Relaxed structures: P-3m1 PdTe2(0001) on P-3m1 MgI2(0001)

1 cell of PdTe2(0001) on 1 of MgI2(0001), with [1-210] along [11-20]; the film is strained by +2.5% and +2.5% in the plane and −3.1% along its normal. The learned potential PET-MAD placed the film on the substrate, for up to three pairs of terminations. DFT then relaxed up to 6 Å on each side of the interface, with the rest of the substrate held and the rest of the film rigid, and the same atoms of each slab alone.

The interface (6 I, 3 Mg, 3 Pd and 6 Te atoms), relaxed in r2SCAN+rVV10:
18
Lattice="4.1553 0 0 -2.0777 3.5986 0 0 0 46.08" pbc="T T F"
I 2.075 1.196 6.636
Mg 2.073 3.593 8.29
I -0.005 2.395 9.951
I 2.078 1.2 13.471
Mg 0 0 15.136
I 0 2.399 16.802
I 2.079 1.209 20.265
Mg 0.001 0.01 21.929
I 0.002 2.409 23.591
Te 2.077 1.223 26.885
Pd 0.002 0.022 28.173
Te -0.002 2.424 29.483
Te 2.081 1.221 31.855
Pd 0.003 0.021 33.165
Te 0.004 2.421 34.475
Te 2.077 1.218 36.867
Pd 0.001 0.02 38.157
Te 0 2.419 39.462

The strained slab of P-3m1 PdTe2(0001) alone (3 Pd and 6 Te atoms), relaxed in r2SCAN+rVV10:
9
Lattice="4.1553 0 0 -2.0777 3.5986 0 0 0 25.6" pbc="T T F"
Te 2.08 1.22 6.504
Pd 0.005 0.019 7.809
Te -0.001 2.422 9.114
Te 2.086 1.22 11.489
Pd 0.008 0.02 12.799
Te 0.008 2.42 14.11
Te 2.082 1.216 16.501
Pd 0.006 0.019 17.792
Te 0.005 2.417 19.096
